Relaxed structures from a DFT study of the etch step SF6(g) → 2 F (each on 1 Si) + SF4 (on 1 Ni), where the SF4 is held only through its F, with no bond from its S to the surface (SF6 breaking its S-F bond) on bare NiSi(010), in the setting Pnma, whose b is the shortest axis

They can include metastable forms and reference structures, such as a clean host or a free molecule. Learned potentials proposed many of the starting structures, and made any amorphous part.

A slab (F6Ni40SSi40), relaxed in r2SCAN+rVV10 with the first 32 atoms held:
87
Lattice="10.1792 0 0 0 11.0949 0 0 0 25" pbc="T T F"
Si 4.181 0.468 6
Si 9.271 0.468 6
Si 1.636 2.305 6
Si 6.726 2.305 6
Ni 5.048 3.819 6
Ni 10.138 3.819 6
Ni 2.503 4.502 6
Ni 7.593 4.502 6
Si 4.181 6.016 6
Si 9.271 6.016 6
Si 1.636 7.853 6
Si 6.726 7.853 6
Ni 5.048 9.367 6
Ni 10.138 9.367 6
Ni 2.503 10.049 6
Ni 7.593 10.049 6
Ni 2.586 1.045 7.674
Ni 7.676 1.045 7.674
Ni 0.041 1.728 7.674
Ni 5.131 1.728 7.674
Si 3.453 3.242 7.674
Si 8.543 3.242 7.674
Si 0.908 5.079 7.674
Si 5.998 5.079 7.674
Ni 2.586 6.593 7.674
Ni 7.676 6.593 7.674
Ni 0.041 7.276 7.674
Ni 5.131 7.276 7.674
Si 3.453 8.79 7.674
Si 8.543 8.79 7.674
Si 0.908 10.626 7.674
Si 5.998 10.626 7.674
Si 4.181 5.849 9.195
Si 9.268 5.854 9.196
Si 1.634 8.018 9.194
Si 6.726 8.016 9.197
Si 4.165 0.57 9.422
Si 9.253 0.571 9.423
Si 1.619 2.203 9.423
Si 6.71 2.203 9.424
Ni 5.03 3.722 9.365
Ni 10.117 3.724 9.371
Ni 2.472 4.401 9.359
Ni 7.562 4.405 9.352
Ni 5.018 9.465 9.358
Ni 10.105 9.466 9.353
Ni 2.483 10.146 9.371
Ni 7.574 10.145 9.364
Ni 2.581 6.605 10.626
Ni 7.671 6.608 10.634
Ni 0.035 7.266 10.631
Ni 5.127 7.26 10.63
Si 0.874 5.164 10.908
Si 5.97 5.154 10.91
Si 3.421 8.706 10.908
Si 8.511 8.715 10.912
Ni 2.537 1.101 11.249
Ni 5.088 1.671 11.248
Si 3.499 3.32 11.166
Si 8.569 3.321 11.163
Si 0.936 10.55 11.164
Si 6.05 10.545 11.163
Ni 7.63 1.106 11.255
Ni 10.166 1.67 11.253
Ni 2.462 4.943 12.511
Ni 7.551 4.943 12.523
Ni 5.01 8.925 12.511
Ni 10.097 8.927 12.521
Si 9.215 0.003 12.629
Si 1.57 2.782 12.581
Si 6.671 2.771 12.628
Ni 4.971 4.2 12.614
Ni 10.05 4.202 12.605
Si 4.263 6.421 12.586
Si 9.349 6.426 12.588
Si 1.715 7.445 12.583
Si 6.808 7.445 12.591
Ni 2.419 9.67 12.605
Ni 7.515 9.667 12.62
Si 4.128 11.084 12.579
F 3.702 2.204 15.189
F 2.068 0.702 15.42
F 4.09 0.291 16.26
S 3.04 1.454 16.413
F 1.99 2.617 16.552
F 4.009 2.206 17.396
F 2.38 0.705 17.626

A slab (F6Ni40SSi40), relaxed in r2SCAN+rVV10 with the first 32 atoms held:
87
Lattice="10.1792 0 0 0 11.0949 0 0 0 25" pbc="T T F"
Si 4.181 0.468 6
Si 9.271 0.468 6
Si 1.636 2.305 6
Si 6.726 2.305 6
Ni 5.048 3.819 6
Ni 10.138 3.819 6
Ni 2.503 4.502 6
Ni 7.593 4.502 6
Si 4.181 6.016 6
Si 9.271 6.016 6
Si 1.636 7.853 6
Si 6.726 7.853 6
Ni 5.048 9.367 6
Ni 10.138 9.367 6
Ni 2.503 10.049 6
Ni 7.593 10.049 6
Ni 2.586 1.045 7.674
Ni 7.676 1.045 7.674
Ni 0.041 1.728 7.674
Ni 5.131 1.728 7.674
Si 3.453 3.242 7.674
Si 8.543 3.242 7.674
Si 0.908 5.079 7.674
Si 5.998 5.079 7.674
Ni 2.586 6.593 7.674
Ni 7.676 6.593 7.674
Ni 0.041 7.276 7.674
Ni 5.131 7.276 7.674
Si 3.453 8.79 7.674
Si 8.543 8.79 7.674
Si 0.908 10.626 7.674
Si 5.998 10.626 7.674
Si 4.181 5.851 9.196
Si 9.269 5.851 9.195
Si 1.635 8.018 9.196
Si 6.724 8.016 9.196
Si 4.163 0.571 9.423
Si 9.255 0.572 9.425
Si 1.619 2.203 9.424
Si 6.709 2.204 9.424
Ni 5.029 3.724 9.366
Ni 10.118 3.723 9.369
Ni 2.472 4.404 9.354
Ni 7.561 4.404 9.353
Ni 5.017 9.466 9.357
Ni 10.107 9.467 9.357
Ni 2.483 10.146 9.368
Ni 7.575 10.145 9.364
Ni 2.581 6.606 10.63
Ni 7.671 6.606 10.631
Ni 0.036 7.262 10.629
Ni 5.125 7.262 10.632
Si 0.878 5.158 10.909
Si 5.968 5.156 10.91
Si 3.419 8.71 10.912
Si 8.51 8.71 10.908
Ni 5.087 1.675 11.246
Si 3.49 3.322 11.162
Si 8.574 3.321 11.164
Si 0.945 10.549 11.167
Si 6.045 10.548 11.159
Ni 2.538 1.104 11.252
Ni 7.629 1.105 11.252
Ni 10.172 1.672 11.256
Ni 2.463 4.942 12.518
Ni 7.551 4.943 12.521
Ni 5.01 8.93 12.513
Ni 10.095 8.926 12.513
Si 9.211 0.001 12.612
Si 1.58 2.776 12.61
Si 6.671 2.772 12.623
Ni 4.968 4.196 12.608
Ni 10.055 4.197 12.606
Si 4.263 6.419 12.587
Si 9.351 6.422 12.585
Si 1.713 7.444 12.584
Si 6.805 7.445 12.588
Ni 2.425 9.67 12.616
Ni 7.513 9.667 12.612
Si 4.133 11.093 12.588
F 1.485 10.658 15.175
F 2.797 1.324 15.58
F 3.384 10.401 16.315
S 2.112 0.219 16.475
F 0.838 1.131 16.618
F 1.426 10.21 17.358
F 2.734 0.873 17.76

A slab (F6Ni40SSi40), relaxed in r2SCAN+rVV10 with the first 32 atoms held:
87
Lattice="10.1792 0 0 0 11.0949 0 0 0 25" pbc="T T F"
Si 4.181 0.468 6
Si 9.271 0.468 6
Si 1.636 2.305 6
Si 6.726 2.305 6
Ni 5.048 3.819 6
Ni 10.138 3.819 6
Ni 2.503 4.502 6
Ni 7.593 4.502 6
Si 4.181 6.016 6
Si 9.271 6.016 6
Si 1.636 7.853 6
Si 6.726 7.853 6
Ni 5.048 9.367 6
Ni 10.138 9.367 6
Ni 2.503 10.049 6
Ni 7.593 10.049 6
Ni 2.586 1.045 7.674
Ni 7.676 1.045 7.674
Ni 0.041 1.728 7.674
Ni 5.131 1.728 7.674
Si 3.453 3.242 7.674
Si 8.543 3.242 7.674
Si 0.908 5.079 7.674
Si 5.998 5.079 7.674
Ni 2.586 6.593 7.674
Ni 7.676 6.593 7.674
Ni 0.041 7.276 7.674
Ni 5.131 7.276 7.674
Si 3.453 8.79 7.674
Si 8.543 8.79 7.674
Si 0.908 10.626 7.674
Si 5.998 10.626 7.674
Si 4.181 5.85 9.195
Si 9.268 5.85 9.194
Si 1.635 8.02 9.194
Si 6.724 8.017 9.195
Si 4.163 0.571 9.424
Si 9.254 0.572 9.425
Si 1.619 2.202 9.424
Si 6.709 2.203 9.424
Ni 5.029 3.723 9.366
Ni 10.117 3.722 9.37
Ni 2.472 4.402 9.355
Ni 7.561 4.403 9.353
Ni 5.017 9.466 9.357
Ni 10.107 9.468 9.358
Ni 2.483 10.147 9.368
Ni 7.574 10.146 9.366
Ni 2.581 6.606 10.625
Ni 7.67 6.605 10.63
Ni 0.035 7.263 10.626
Ni 5.125 7.262 10.63
Si 0.877 5.16 10.908
Si 5.967 5.156 10.909
Si 3.419 8.71 10.911
Si 8.509 8.709 10.908
Si 3.496 3.323 11.163
Si 8.573 3.32 11.164
Si 0.949 10.548 11.17
Si 6.04 10.548 11.161
Ni 2.539 1.105 11.253
Ni 7.627 1.105 11.254
Ni 5.086 1.671 11.251
Ni 10.171 1.671 11.256
Ni 2.464 4.946 12.515
Ni 7.551 4.944 12.52
Ni 5.009 8.928 12.513
Ni 10.095 8.924 12.513
Si 1.58 2.783 12.599
Si 6.67 2.773 12.624
Ni 4.969 4.2 12.612
Ni 10.053 4.2 12.606
Si 4.263 6.423 12.587
Si 9.349 6.424 12.583
Si 1.712 7.439 12.581
Si 6.804 7.442 12.587
Ni 2.424 9.663 12.618
Ni 7.511 9.665 12.611
Si 4.128 11.091 12.597
Si 9.209 11.091 12.605
F 1.081 0.796 15.233
F 2.016 9.895 15.563
F 3.187 0.658 15.946
S 1.804 0.091 16.449
F 0.421 10.621 16.939
F 1.593 1.382 17.322
F 2.527 10.48 17.652
